Relaxed structures from a DFT study of these cases:
- an O vacancy near the interface of amorphous Al2O3 on amorphous InGa3Zn2O8
- an O vacancy with added N near the interface of amorphous Al2O3 on amorphous InGa3Zn2O8

They can include metastable forms and reference structures, such as a clean host or a free molecule. Learned potentials proposed many of the starting structures, and made any amorphous part.

A periodic cell (Al52Ga30In10NO157Zn20, charge -1), relaxed in r2SCAN:
270
Lattice="11 0 0 0 11 0 0 0 25.3497" pbc="T T T"
Ga 8.363 3.905 0.239
O 7.86 9.368 0.241
O 0.286 9.906 0.292
In 2.514 3.893 0.427
Zn 7.55 0.325 0.705
Zn 3.61 0.667 0.669
O 5.622 7.191 0.776
Ga 9.584 9.091 0.935
Ga 5.538 5.229 0.968
Ga 3.422 7.332 1.012
O 5.778 3.187 1.208
O 3.679 5.462 1.159
O 8.944 5.46 1.18
In 10.977 6.185 1.248
O 1.506 7.724 1.207
O 8.975 2.819 1.622
O 2.989 2.279 1.668
Zn 10.918 2.863 1.698
O 3.288 10.098 1.724
O 0.358 0.983 1.774
Zn 1.436 9.709 1.91
O 8.978 10.556 2.133
O 6.259 0.344 2.175
O 0.781 4.458 2.32
O 9.858 7.795 2.332
Ga 6.027 2.089 2.619
O 5.994 5.489 2.811
Zn 8.301 6.398 2.786
O 3.911 7.808 2.785
O 7.253 7.982 3.133
Ga 10.277 0.371 3.169
Zn 8.682 3.67 3.285
Ga 5.609 7.273 3.318
Ga 2.81 1.998 3.447
Ga 3.838 9.844 3.449
In 7.273 10.003 3.46
O 0.371 9.824 3.604
O 7.272 2.443 3.935
O 4.634 2.526 3.863
Zn 4.76 4.563 3.919
O 0.94 6.706 3.87
Ga 10.706 8.064 3.963
O 2.854 0.331 4.125
Ga 1.253 4.797 4.075
O 9.996 1.85 4.289
O 8.703 5.228 4.322
Zn 2.784 7.122 4.334
O 5.407 9.744 4.388
O 1.744 2.935 4.566
O 3.089 5.197 4.679
O 8.654 10.666 4.907
O 2.938 8.902 5.039
Zn 1.599 10.343 5.138
Ga 8.29 1.504 5.209
O 5.134 7.198 5.153
Ga 5.459 2.426 5.57
O 5.876 4.237 5.632
O 10.016 7.973 5.632
O 0.499 4.681 5.815
Zn 10.677 2.895 5.875
Ga 4.611 8.829 5.977
O 6.623 1.106 6.077
In 7.782 4.968 6.224
Zn 4.772 5.854 6.421
O 8.724 2.849 6.498
In 2.42 3.844 6.529
Zn 10.724 6.301 6.6
O 4.018 2.413 6.735
In 9.098 9.545 6.676
O 0.522 10.27 6.673
O 4.515 10.424 6.984
O 7.059 9.138 7.184
O 0.942 2.446 7.428
Ga 6.292 10.793 7.381
O 9.172 5.707 7.494
O 1.327 7.026 7.451
O 3.613 5.074 7.746
O 6.292 5.992 7.65
Ga 0.829 8.714 7.75
Zn 1.457 0.556 7.775
O 4.197 8.018 7.787
O 8.842 0.234 8.011
Ga 4.41 1.902 8.454
In 8.026 2.201 8.484
O 10.092 8.821 8.464
O 6.1 1.166 8.668
Zn 2.843 6.668 8.735
Ga 3.837 9.763 8.667
In 6.169 7.805 8.782
O 3.124 0.71 8.885
Ga 5.425 4.81 8.945
O 2 9.516 8.865
O 7.106 3.982 9.088
Ga 0.369 2.737 9.205
Zn 8.737 5.146 9.276
O 9.648 3.226 9.516
O 0.242 0.854 9.635
O 5.483 9.697 9.603
O 4.471 3.282 9.66
Ga 9.584 10.904 9.726
O 1.602 3.959 9.814
Ga 9.512 7.896 9.95
O 4.83 6.284 9.957
O 7.787 7.287 9.964
Zn 1.881 0.023 10.36
O 10.063 6.211 10.382
Zn 6.294 0.24 10.547
O 8.197 0.985 10.451
O 2.051 6.875 10.638
Ga 3.051 3.325 10.829
O 9.829 9.484 10.961
In 0.7 5.343 11.263
O 2.958 9.748 11.276
O 2.401 1.725 11.486
In 9.154 2.579 11.614
Zn 7.899 6.317 11.783
Ga 4.453 6.351 11.766
O 5.175 1.036 11.929
Ga 2.159 8.251 11.898
O 3.52 4.658 12.044
O 0.056 3.44 12.059
O 8.265 4.466 12.136
O 6.101 6.893 12.393
Zn 3.618 0.108 12.495
O 10.255 0.989 12.689
Ga 1.019 1.523 12.762
Ga 9.864 9.221 12.847
O 3.51 7.468 12.949
O 8.511 7.924 12.912
O 0.603 8.285 12.993
O 7.836 1.901 13.227
Ga 6.027 1.891 13.27
O 0.437 5.57 13.368
O 1.934 0.013 13.465
Ga 6.752 8.275 13.49
O 5.996 3.707 13.642
O 6.507 10.062 13.691
Al 7.849 4.028 13.809
Zn 4.107 4.164 13.778
Al 0.072 3.918 13.909
O 1.299 2.655 14.132
Al 0.654 7.02 14.289
Ga 9.282 1.256 14.419
O 9.715 10.134 14.425
N 9.444 3.329 14.624
O 7.622 5.614 14.736
Al 3.76 7.507 14.79
O 5.473 1.392 15.02
O 4.26 5.734 15.01
O 5.83 7.628 15.052
O 3.393 9.307 15.066
Al 2.039 10.507 15.124
O 2.112 6.795 15.206
Al 6.485 10.904 15.215
O 10.335 7.32 15.382
O 3.349 3.46 15.494
Al 5.971 5.797 15.542
O 8.044 0.534 15.816
Al 8.759 6.556 15.828
Al 1.536 2.501 15.917
O 0.883 4.31 15.873
Al 2.554 5.141 15.86
Al 9.994 9.079 15.877
O 0.734 9.685 16.035
O 2.432 0.956 16.051
Al 4.856 2.72 16.133
O 8.306 8.324 16.084
O 10.811 1.867 16.428
O 5.934 4.139 16.42
O 5.792 9.857 16.44
Al 9.871 3.462 16.481
Al 6.627 8.27 16.695
Al 4.131 9.396 16.688
O 9.086 5.146 16.904
O 4.162 7.681 17
O 6.853 6.41 17.091
O 8.186 2.852 17.179
Al 7.415 4.412 17.374
Al 8.07 1.163 17.488
O 4.495 1.967 17.645
O 2.692 5.342 17.603
O 3.027 10.208 17.674
O 1.811 2.639 17.822
Al 1.249 9.654 17.764
Al 2.847 1.055 17.923
Al 2.997 7.006 18.146
O 1.545 7.993 18.227
O 10.336 9.144 18.151
O 6.643 0.569 18.332
Al 0.048 1.791 18.345
O 10.493 3.545 18.284
Al 1.318 4.356 18.369
O 6.907 8.556 18.434
O 9.447 0.769 18.512
O 1.054 0.236 18.57
O 0.272 5.79 18.613
Al 9.615 5.099 18.936
Al 7.364 6.862 18.901
Al 10.886 7.49 18.935
O 9.116 6.907 19.014
O 7.6 4.864 19.078
Al 5.295 1.576 19.206
Al 6.494 10.072 19.39
Al 9.556 10.232 19.374
O 3.576 0.968 19.665
O 4.856 9.381 19.725
O 3.575 6.826 19.792
O 6.089 2.965 20.121
O 1.985 4.284 20.103
O 6.08 6.497 20.091
O 0.577 1.921 20.179
O 8.06 9.993 20.252
Al 1.06 0.201 20.456
Al 6.269 4.754 20.518
O 5.893 0.513 20.647
O 2.203 9.793 20.612
O 9.865 4.784 20.679
O 0.284 7.558 20.676
Al 5.013 7.852 20.679
Al 3.875 10.509 20.682
Al 3.036 5.527 20.838
O 10.534 10.352 20.799
Al 1.371 3.036 21.223
O 4.48 4.647 21.405
Al 6.686 1.893 21.476
Al 0.127 5.889 21.513
Al 1.823 8.191 21.542
O 6.329 8.565 21.729
O 1.878 6.276 21.938
O 3.674 8.204 21.912
Al 7.701 9.557 21.931
O 8.361 2.364 22.002
O 7.297 4.906 22.042
O 2.773 2.48 22.248
Al 9.002 4.247 22.161
O 1.095 0.455 22.271
O 0.446 3.949 22.391
O 4.02 10.959 22.486
Al 10.73 10.206 22.601
Al 4.219 3.418 22.658
O 9.204 9.066 22.748
O 5.723 2.495 22.847
O 9.893 6.065 22.784
O 7.22 0.077 22.909
Al 2.574 0.853 23.039
O 0.922 8.865 23.055
Al 8.526 1.347 23.474
Al 6.663 5.776 23.459
O 5.089 6.403 23.493
Al 4.295 7.924 23.507
Al 5.478 10.805 23.532
Al 9.33 7.487 23.572
O 10.04 0.489 23.899
O 9.325 3.816 23.972
Al 0.092 3.976 24.077
O 7.665 7.113 24.077
O 5.437 9.16 24.206
O 4.103 3.499 24.424
O 2.161 0.567 24.697
O 2.957 8.017 24.656
Al 5.764 2.615 24.766
O 6.693 4.583 24.841
Al 1.135 8.402 24.794
O 5.183 0.883 24.899
O 7.593 1.931 24.878
O 0.98 5.176 25
O 10.349 7.711 25.009
O 0.562 2.607 25.101
Al 6.645 8.194 25.091
Al 0.452 0.761 25.24

A periodic cell (Al52Ga30In10NO157Zn20, net moment 1 μB), relaxed in r2SCAN:
270
Lattice="11 0 0 0 11 0 0 0 25.3497" pbc="T T T"
Ga 8.354 3.884 0.225
O 7.854 9.369 0.229
O 0.272 9.897 0.276
In 2.507 3.897 0.417
Zn 7.534 0.317 0.706
Zn 3.594 0.681 0.677
O 5.626 7.186 0.773
Ga 9.574 9.085 0.926
Ga 5.538 5.23 0.962
Ga 3.4 7.326 1.02
O 5.771 3.186 1.207
O 8.921 5.448 1.168
O 3.676 5.46 1.162
In 10.952 6.178 1.247
O 1.486 7.715 1.208
O 8.975 2.811 1.614
O 0.351 0.98 1.749
O 2.974 2.296 1.676
Zn 10.924 2.865 1.687
O 3.279 10.109 1.728
Zn 1.429 9.708 1.892
O 8.966 10.546 2.139
O 6.261 0.35 2.19
O 0.754 4.466 2.342
O 9.846 7.788 2.329
Ga 6.026 2.096 2.62
O 5.993 5.497 2.809
Zn 8.283 6.406 2.772
O 3.9 7.819 2.784
Ga 10.276 0.379 3.141
O 7.242 7.993 3.141
Zn 8.684 3.689 3.262
Ga 5.597 7.281 3.307
Ga 3.832 9.869 3.45
Ga 2.806 2.019 3.455
In 7.273 10.011 3.479
O 0.362 9.831 3.587
O 4.634 2.543 3.868
O 7.267 2.466 3.941
Zn 4.747 4.575 3.899
O 0.939 6.722 3.904
Ga 10.695 8.074 3.957
O 2.847 0.353 4.128
Ga 1.248 4.816 4.088
O 10.007 1.854 4.267
O 8.722 5.242 4.309
Zn 2.786 7.141 4.354
O 5.396 9.789 4.405
O 1.738 2.946 4.588
O 3.092 5.205 4.689
O 8.64 10.692 4.936
O 2.925 8.932 5.044
O 5.109 7.236 5.147
Zn 1.571 10.366 5.112
Ga 8.309 1.537 5.198
Ga 5.484 2.466 5.561
O 5.903 4.273 5.62
O 10.017 8.012 5.634
Zn 10.728 2.882 5.845
O 0.518 4.693 5.844
Ga 4.595 8.873 5.972
O 6.656 1.173 6.127
In 7.817 4.993 6.213
Zn 4.811 5.86 6.392
O 8.771 2.868 6.491
In 2.438 3.866 6.542
Zn 10.744 6.342 6.569
O 4.05 2.45 6.745
In 9.13 9.599 6.699
O 0.515 10.318 6.666
O 4.522 10.471 6.999
O 7.089 9.188 7.198
O 0.957 2.429 7.44
O 1.357 7.071 7.415
Ga 6.302 10.827 7.378
O 9.197 5.753 7.488
O 6.316 6.037 7.636
O 3.655 5.103 7.748
Ga 0.86 8.756 7.724
Zn 1.536 0.565 7.758
O 4.208 8.074 7.789
O 8.86 0.26 8.12
Ga 4.461 1.942 8.458
In 8.038 2.225 8.459
O 10.137 8.844 8.453
O 6.136 1.173 8.708
Zn 2.901 6.734 8.655
Ga 3.859 9.815 8.687
In 6.185 7.846 8.755
O 2.009 9.622 8.825
O 3.161 0.781 8.93
Ga 5.452 4.854 8.932
O 7.129 4.011 9.042
Ga 0.356 2.732 9.201
Zn 8.795 5.119 9.239
O 9.638 3.227 9.524
O 5.489 9.71 9.623
O 4.523 3.314 9.674
O 0.236 0.903 9.77
O 1.624 3.95 9.771
Ga 9.584 10.964 9.83
Ga 9.532 7.934 9.904
O 4.902 6.318 9.974
O 7.793 7.408 9.967
Zn 1.904 0.093 10.376
O 10.048 6.245 10.385
O 2.096 7.006 10.512
Zn 6.314 0.222 10.559
O 8.203 1.02 10.614
Ga 3.083 3.354 10.803
O 9.821 9.491 11
In 0.806 5.447 11.08
O 3 9.826 11.271
O 2.439 1.786 11.554
In 9.12 2.633 11.69
Zn 7.895 6.382 11.668
Ga 4.498 6.357 11.778
Ga 2.235 8.298 11.845
O 10.963 3.595 11.96
O 3.477 4.722 11.991
O 5.312 0.952 12.05
O 8.143 4.512 12.081
O 6.136 6.868 12.444
Zn 3.662 0.14 12.528
Ga 1.076 1.564 12.843
O 10.267 1.151 12.899
O 3.528 7.489 12.946
O 0.682 8.348 12.949
Ga 9.895 9.088 12.854
O 8.563 7.801 12.971
O 0.908 5.674 13.184
Ga 6.136 1.83 13.387
O 1.957 0.06 13.505
O 5.739 3.634 13.498
O 7.956 2.319 13.628
Al 7.446 4.146 13.635
Al 0.179 4.154 13.636
Ga 6.813 8.206 13.586
Zn 3.884 4.127 13.754
O 6.649 10.014 13.775
O 1.345 2.894 14.055
Al 0.82 7.071 14.213
O 9.749 9.997 14.452
Ga 9.522 0.905 14.655
N 9.771 4.52 14.743
O 7.413 5.497 14.782
Al 3.795 7.518 14.808
O 4.212 5.698 15
O 5.532 1.342 15.107
O 5.794 7.593 15.094
O 3.45 9.334 15.065
Al 2.055 10.473 15.155
O 2.151 6.845 15.285
O 10.458 7.263 15.26
Al 6.523 10.83 15.303
O 3.302 3.436 15.537
Al 8.996 6.213 15.499
Al 5.851 5.783 15.683
O 8.105 0.409 15.891
O 10.563 1.962 15.877
Al 1.499 2.557 15.851
Al 2.6 5.183 15.923
Al 10.002 8.893 15.937
O 2.31 0.98 16.024
O 8.35 8.037 16
O 0.73 9.641 16.03
O 0.939 4.327 16.142
Al 4.809 2.681 16.162
Al 9.827 3.592 16.453
O 5.841 4.093 16.472
O 5.84 9.77 16.502
Al 6.72 8.162 16.714
Al 4.159 9.366 16.724
O 8.144 2.886 16.981
O 8.993 5.215 17.036
O 4.101 7.66 17.004
O 6.643 6.344 17.236
Al 7.343 4.443 17.393
Al 8.055 1.223 17.485
O 2.977 10.207 17.606
O 4.394 1.922 17.654
O 2.735 5.337 17.663
O 1.636 2.541 17.808
Al 1.219 9.62 17.759
Al 2.764 1.024 17.916
O 10.264 9.099 18.083
O 10.397 3.464 18.231
Al 1.264 4.367 18.246
Al 2.968 7.016 18.181
O 6.628 0.614 18.321
O 1.492 7.971 18.259
O 6.991 8.548 18.439
O 9.463 0.808 18.475
O 0.994 0.198 18.587
Al 0.026 1.809 18.566
O 0.194 5.752 18.571
Al 9.54 5.08 18.969
Al 7.335 6.838 18.951
Al 10.833 7.442 18.97
O 7.569 4.779 19.125
Al 5.222 1.554 19.212
O 9.074 6.88 19.17
Al 9.55 10.233 19.334
Al 6.485 10.058 19.364
O 4.836 9.345 19.65
O 3.491 0.929 19.668
O 3.549 6.834 19.816
O 1.947 4.264 20.043
O 6.034 2.909 20.137
O 6.05 6.463 20.123
O 8.056 10.083 20.231
O 0.564 1.878 20.274
Al 1.089 0.133 20.482
Al 6.227 4.708 20.53
O 5.807 0.458 20.62
O 2.217 9.736 20.597
O 9.877 4.695 20.687
O 0.291 7.493 20.687
Al 4.997 7.839 20.671
Al 3.894 10.474 20.68
Al 3.016 5.491 20.807
O 10.54 10.301 20.763
Al 1.395 3.049 21.226
O 4.449 4.608 21.39
Al 6.648 1.818 21.485
Al 0.139 5.823 21.544
Al 1.832 8.141 21.54
O 6.333 8.595 21.653
O 1.899 6.242 21.944
O 3.686 8.21 21.918
Al 7.699 9.577 21.897
O 8.329 2.344 21.973
O 7.263 4.878 22.044
Al 8.947 4.21 22.144
O 2.768 2.443 22.239
O 1.1 0.375 22.282
O 0.515 3.983 22.402
O 4.013 10.936 22.491
Al 10.717 10.164 22.589
Al 4.205 3.394 22.658
O 9.186 9.056 22.726
O 5.7 2.463 22.849
O 9.872 6.029 22.781
O 7.191 0.101 22.863
Al 2.57 0.822 23.041
O 0.902 8.813 23.045
Al 8.526 1.363 23.465
Al 6.648 5.765 23.455
O 5.074 6.387 23.484
Al 4.282 7.908 23.515
Al 5.464 10.794 23.54
Al 9.32 7.469 23.551
O 10.028 0.48 23.877
O 9.318 3.76 23.942
Al 0.083 3.977 24.07
O 7.653 7.106 24.056
O 5.445 9.141 24.183
O 4.091 3.485 24.422
O 2.155 0.565 24.701
O 2.947 8.011 24.663
Al 5.752 2.602 24.767
O 6.686 4.571 24.833
Al 1.117 8.382 24.788
O 5.179 0.866 24.914
O 7.581 1.922 24.873
O 0.958 5.174 25.01
O 10.327 7.7 25
O 0.556 2.605 25.087
Al 6.646 8.186 25.084
Al 0.44 0.756 25.222

A periodic cell (Al52Ga30In10NO157Zn20, charge +1, net moment 2 μB), relaxed in r2SCAN:
270
Lattice="11 0 0 0 11 0 0 0 25.3497" pbc="T T T"
Ga 8.373 3.899 0.217
O 7.875 9.38 0.227
O 0.284 9.908 0.284
In 2.498 3.901 0.455
Zn 7.588 0.345 0.745
Zn 3.597 0.679 0.7
O 5.599 7.172 0.733
Ga 9.586 9.093 0.947
Ga 5.532 5.219 0.976
Ga 3.423 7.33 1.027
O 8.955 5.457 1.145
O 5.762 3.188 1.209
O 3.674 5.46 1.18
O 1.507 7.731 1.216
In 10.984 6.186 1.271
O 8.972 2.815 1.599
O 2.975 2.285 1.685
Zn 10.915 2.863 1.706
O 3.294 10.085 1.717
O 0.351 0.984 1.766
Zn 1.438 9.727 1.914
O 8.98 10.559 2.139
O 6.265 0.349 2.18
O 0.796 4.451 2.319
O 9.856 7.793 2.337
Ga 6.021 2.092 2.623
O 6.007 5.5 2.807
Zn 8.294 6.402 2.762
O 3.925 7.812 2.79
O 7.244 8.002 3.075
Ga 10.28 0.376 3.175
Zn 8.682 3.678 3.267
Ga 5.617 7.279 3.336
Ga 3.845 9.848 3.445
Ga 2.814 2.008 3.467
In 7.276 10.012 3.477
O 0.37 9.83 3.603
O 4.637 2.537 3.87
O 7.275 2.456 3.926
Zn 4.764 4.573 3.908
O 0.94 6.707 3.858
Ga 10.707 8.068 3.966
O 2.852 0.331 4.113
Ga 1.264 4.804 4.081
O 10.007 1.876 4.267
O 8.72 5.244 4.296
Zn 2.782 7.131 4.332
O 5.41 9.769 4.399
O 1.746 2.943 4.588
O 3.101 5.209 4.679
O 8.669 10.692 4.911
O 2.942 8.908 5.039
Zn 1.6 10.347 5.132
Ga 8.308 1.536 5.197
O 5.16 7.224 5.162
Ga 5.478 2.453 5.57
O 5.902 4.26 5.618
O 10.04 8.004 5.644
O 0.521 4.703 5.828
Zn 10.706 2.907 5.861
Ga 4.61 8.853 5.974
O 6.652 1.149 6.1
In 7.811 4.996 6.207
Zn 4.805 5.853 6.4
O 8.755 2.876 6.482
In 2.435 3.864 6.544
Zn 10.751 6.33 6.599
O 4.04 2.435 6.741
In 9.128 9.586 6.683
O 0.554 10.303 6.691
O 4.527 10.454 6.989
O 7.092 9.174 7.198
O 0.952 2.456 7.438
Ga 6.306 10.816 7.371
O 9.187 5.752 7.487
O 1.341 7.056 7.476
O 6.317 6.02 7.638
O 3.649 5.093 7.743
Zn 1.514 0.591 7.761
O 4.216 8.055 7.78
Ga 0.86 8.751 7.766
O 8.865 0.267 8.055
Ga 4.446 1.923 8.455
In 8.037 2.218 8.453
O 10.119 8.873 8.472
O 6.128 1.165 8.69
Zn 2.907 6.718 8.685
Ga 3.86 9.794 8.673
In 6.186 7.83 8.761
O 3.147 0.748 8.906
Ga 5.453 4.836 8.928
O 2.027 9.544 8.897
O 7.127 3.997 9.054
Ga 0.371 2.745 9.21
Zn 8.778 5.125 9.245
O 9.645 3.222 9.505
O 5.485 9.701 9.628
O 0.253 0.884 9.711
O 4.519 3.3 9.665
O 1.642 3.966 9.774
Ga 9.602 10.927 9.756
O 4.868 6.306 9.949
Ga 9.511 7.909 9.904
O 7.786 7.332 9.972
Zn 1.903 0.055 10.367
O 10.08 6.235 10.352
O 8.215 0.986 10.545
Zn 6.308 0.233 10.55
O 2.154 6.954 10.616
Ga 3.091 3.357 10.807
O 9.82 9.477 10.975
In 0.79 5.431 11.118
O 2.991 9.824 11.323
O 2.459 1.776 11.529
In 9.13 2.593 11.627
Zn 7.83 6.316 11.708
Ga 4.425 6.384 11.741
O 0.014 3.532 11.917
Ga 2.203 8.313 11.9
O 5.311 1.03 12.028
O 3.513 4.693 12.03
O 8.162 4.453 12.086
O 6.072 6.9 12.408
Zn 3.674 0.184 12.512
O 10.306 1.128 12.824
Ga 1.09 1.581 12.803
Ga 9.858 9.1 12.813
O 8.507 7.838 12.948
O 3.497 7.483 12.976
O 0.643 8.341 13.003
O 0.628 5.657 13.255
Ga 6.169 1.86 13.379
O 1.965 0.088 13.501
Ga 6.747 8.246 13.516
O 8.014 2.086 13.571
Al 0.084 4.053 13.622
O 5.966 3.675 13.667
Al 7.777 4.102 13.782
Zn 4.088 4.155 13.754
O 6.583 10.042 13.763
O 1.32 2.884 14.067
Al 0.718 7.054 14.267
O 9.72 10.039 14.392
Ga 9.439 0.956 14.552
N 9.515 3.959 14.592
O 7.528 5.638 14.765
Al 3.759 7.513 14.805
O 4.231 5.721 15.017
O 5.533 1.365 15.1
O 5.797 7.633 15.086
O 3.376 9.316 15.079
Al 2.013 10.49 15.13
O 2.108 6.797 15.27
O 10.346 7.284 15.325
Al 6.506 10.855 15.294
O 3.329 3.442 15.503
Al 5.909 5.808 15.608
Al 1.486 2.529 15.839
Al 8.771 6.522 15.752
O 8.097 0.382 15.908
O 10.56 1.91 15.876
Al 2.602 5.143 15.896
Al 9.969 9.016 15.878
O 2.319 0.966 16.036
O 0.685 9.675 16.045
Al 4.842 2.711 16.142
O 8.301 8.254 16.096
O 0.929 4.293 16.193
Al 9.855 3.556 16.43
O 5.876 4.143 16.465
O 5.778 9.834 16.511
Al 6.618 8.239 16.734
Al 4.108 9.398 16.705
O 9.056 5.202 16.947
O 8.156 2.87 17.017
O 4.138 7.687 17.001
O 6.771 6.393 17.166
Al 7.382 4.426 17.369
Al 8.062 1.2 17.488
O 4.408 1.955 17.639
O 2.741 5.34 17.643
O 2.953 10.206 17.647
O 1.627 2.514 17.82
Al 1.197 9.633 17.775
Al 2.777 1.036 17.91
Al 2.987 7.019 18.139
O 10.39 3.462 18.242
Al 1.27 4.343 18.195
O 1.494 7.959 18.237
O 10.287 9.102 18.155
O 6.633 0.617 18.346
O 9.459 0.804 18.506
O 6.951 8.553 18.464
O 0.978 0.193 18.629
Al 0.023 1.803 18.584
O 0.217 5.727 18.658
Al 7.345 6.849 18.936
Al 10.838 7.438 18.89
Al 9.551 5.033 18.997
O 7.602 4.799 19.093
O 9.102 6.867 19.145
Al 5.232 1.577 19.19
Al 6.48 10.071 19.383
Al 9.552 10.241 19.373
O 3.499 0.965 19.656
O 4.835 9.361 19.685
O 3.58 6.846 19.768
O 1.965 4.228 20.007
O 6.044 2.925 20.13
O 6.054 6.453 20.091
O 0.539 1.883 20.306
O 8.051 10.082 20.259
Al 1.083 0.141 20.505
Al 6.215 4.714 20.523
O 5.78 0.473 20.629
O 2.246 9.768 20.62
O 9.83 4.64 20.732
Al 3.029 5.477 20.685
O 0.286 7.499 20.699
Al 5.005 7.839 20.667
Al 3.93 10.537 20.683
O 10.559 10.252 20.797
Al 1.431 3.039 21.221
O 4.416 4.615 21.369
Al 6.614 1.821 21.492
Al 0.072 5.716 21.588
Al 1.893 8.259 21.601
O 1.811 6.331 21.726
O 6.344 8.554 21.661
O 3.692 8.164 21.939
Al 7.691 9.556 21.921
O 8.303 2.305 21.977
O 7.236 4.87 22.04
Al 8.855 4.109 22.144
O 2.784 2.435 22.241
O 1.101 0.384 22.302
O 0.618 4.057 22.404
O 4.012 10.926 22.504
Al 10.711 10.181 22.633
Al 4.197 3.42 22.674
O 9.189 9.056 22.741
O 5.692 2.489 22.85
O 9.882 6.077 22.799
O 7.169 0.08 22.874
Al 2.576 0.825 23.064
O 0.917 8.828 23.058
O 5.061 6.342 23.448
Al 8.495 1.315 23.477
Al 6.649 5.765 23.471
Al 4.311 7.88 23.538
Al 9.314 7.484 23.596
Al 5.452 10.785 23.571
O 10.016 0.473 23.882
O 9.331 3.767 23.904
Al 0.096 3.988 24.069
O 7.644 7.111 24.072
O 5.453 9.129 24.192
O 4.08 3.504 24.432
O 2.948 7.984 24.65
O 2.156 0.569 24.717
Al 5.743 2.609 24.778
O 6.7 4.566 24.835
Al 1.129 8.39 24.818
O 5.157 0.881 24.909
O 7.576 1.92 24.869
O 0.97 5.189 25
O 10.344 7.715 25.018
O 0.546 2.61 25.08
Al 6.659 8.198 25.117
Al 0.448 0.764 25.25
